Relaxed crystal structures

Ba2MgUO6 (Fm-3m), relaxed in r2SCAN:
{"group": "Fm-3m", "cell": {"a": 8.391}, "sites": [["Ba", "8c", 0.25, 0.25, 0.25], ["Mg", "4a", 0, 0, 0], ["U", "4b", 0.5, 0.5, 0.5], ["O", "24e", 0.2518, 0, 0]]}

Ba2MgFeO6 (Fm-3m), relaxed in r2SCAN:
{"group": "Fm-3m", "cell": {"a": 7.961}, "sites": [["Ba", "8c", 0.25, 0.25, 0.25], ["Mg", "4a", 0, 0, 0], ["Fe", "4b", 0.5, 0.5, 0.5], ["O", "24e", 0.266, 0, 0]]}

Ba2MgCoO6 (Fm-3m), relaxed in r2SCAN:
{"group": "Fm-3m", "cell": {"a": 7.928}, "sites": [["Ba", "8c", 0.25, 0.25, 0.25], ["Mg", "4a", 0, 0, 0], ["Co", "4b", 0.5, 0.5, 0.5], ["O", "24e", 0.2657, 0, 0]]}

Ba2MgMnO6 (Fm-3m), relaxed in PBE:
{"group": "Fm-3m", "cell": {"a": 7.982}, "sites": [["Ba", "8c", 0.25, 0.25, 0.25], ["Mg", "4a", 0, 0, 0], ["Mn", "4b", 0.5, 0.5, 0.5], ["O", "24e", 0.2662, 0, 0]]}

Ba2Mg2Ti3O10 (P4/mmm), relaxed in PBE:
{"group": "P4/mmm", "cell": {"a": 4.028, "c": 12.409}, "sites": [["Ti", "1a", 0, 0, 0], ["O", "2f", 0, 0.5, 0], ["Ba", "2h", 0.5, 0.5, 0.1674], ["O", "2g", 0, 0, 0.1623], ["Ti", "2g", 0, 0, 0.3158], ["O", "4i", 0, 0.5, 0.3214], ["Mg", "2e", 0, 0.5, 0.5], ["O", "1b", 0, 0, 0.5], ["O", "1d", 0.5, 0.5, 0.5]]}

BaMgSiO4 (P63), relaxed in PBE:
{"group": "P6_3", "cell": {"a": 5.293, "c": 8.963}, "sites": [["Ba", "2a", 0, 0, 0.25], ["Mg", "2b", "1/3", "2/3", 0.0478], ["Si", "2b", "1/3", "2/3", 0.4449], ["O", "2b", "1/3", "2/3", 0.2617], ["O", "6c", 0.6767, 0.0415, 0.9995]]}

Ba4Mg2Fe2O11 (Amm2), relaxed in r2SCAN:
{"group": "Amm2", "cell": {"a": 7.889, "b": 7.936, "c": 8.064}, "sites": [["Ba", "8f", 0.2617, 0.2536, 0.25], ["Mg", "2a", 0, 0, 0.9777], ["Fe", "2a", 0, 0, 0.5234], ["Fe", "2b", 0.5, 0, 0.0057], ["Mg", "2b", 0.5, 0, 0.4977], ["O", "2a", 0, 0, 0.7359], ["O", "4d", 0, 0.2698, 0.9933], ["O", "2b", 0.5, 0, 0.2358], ["O", "2b", 0.5, 0, 0.7663], ["O", "4e", 0.5, 0.2349, 0.0009], ["O", "4c", 0.2568, 0, 0.0088], ["O", "4c", 0.2263, 0, 0.4835]]}

Ba2MgTeO6 (Fm-3m), relaxed in r2SCAN:
{"group": "Fm-3m", "cell": {"a": 8.138}, "sites": [["Ba", "8c", 0.25, 0.25, 0.25], ["Mg", "4a", 0, 0, 0], ["Te", "4b", 0.5, 0.5, 0.5], ["O", "24e", 0.2617, 0, 0]]}

BaMgTi2O6 (R3), relaxed in r2SCAN:
{"group": "R3", "cell": {"a": 5.422, "c": 14.108}, "sites": [["Ba", "3a", 0, 0, 0.01], ["Mg", "3a", 0, 0, 0.5495], ["Ti", "3a", 0, 0, 0.2589], ["Ti", "3a", 0, 0, 0.7665], ["O", "9b", 0.4758, 0.009, -0.0114], ["O", "9b", 0.608, -0.0126, 0.4965]]}
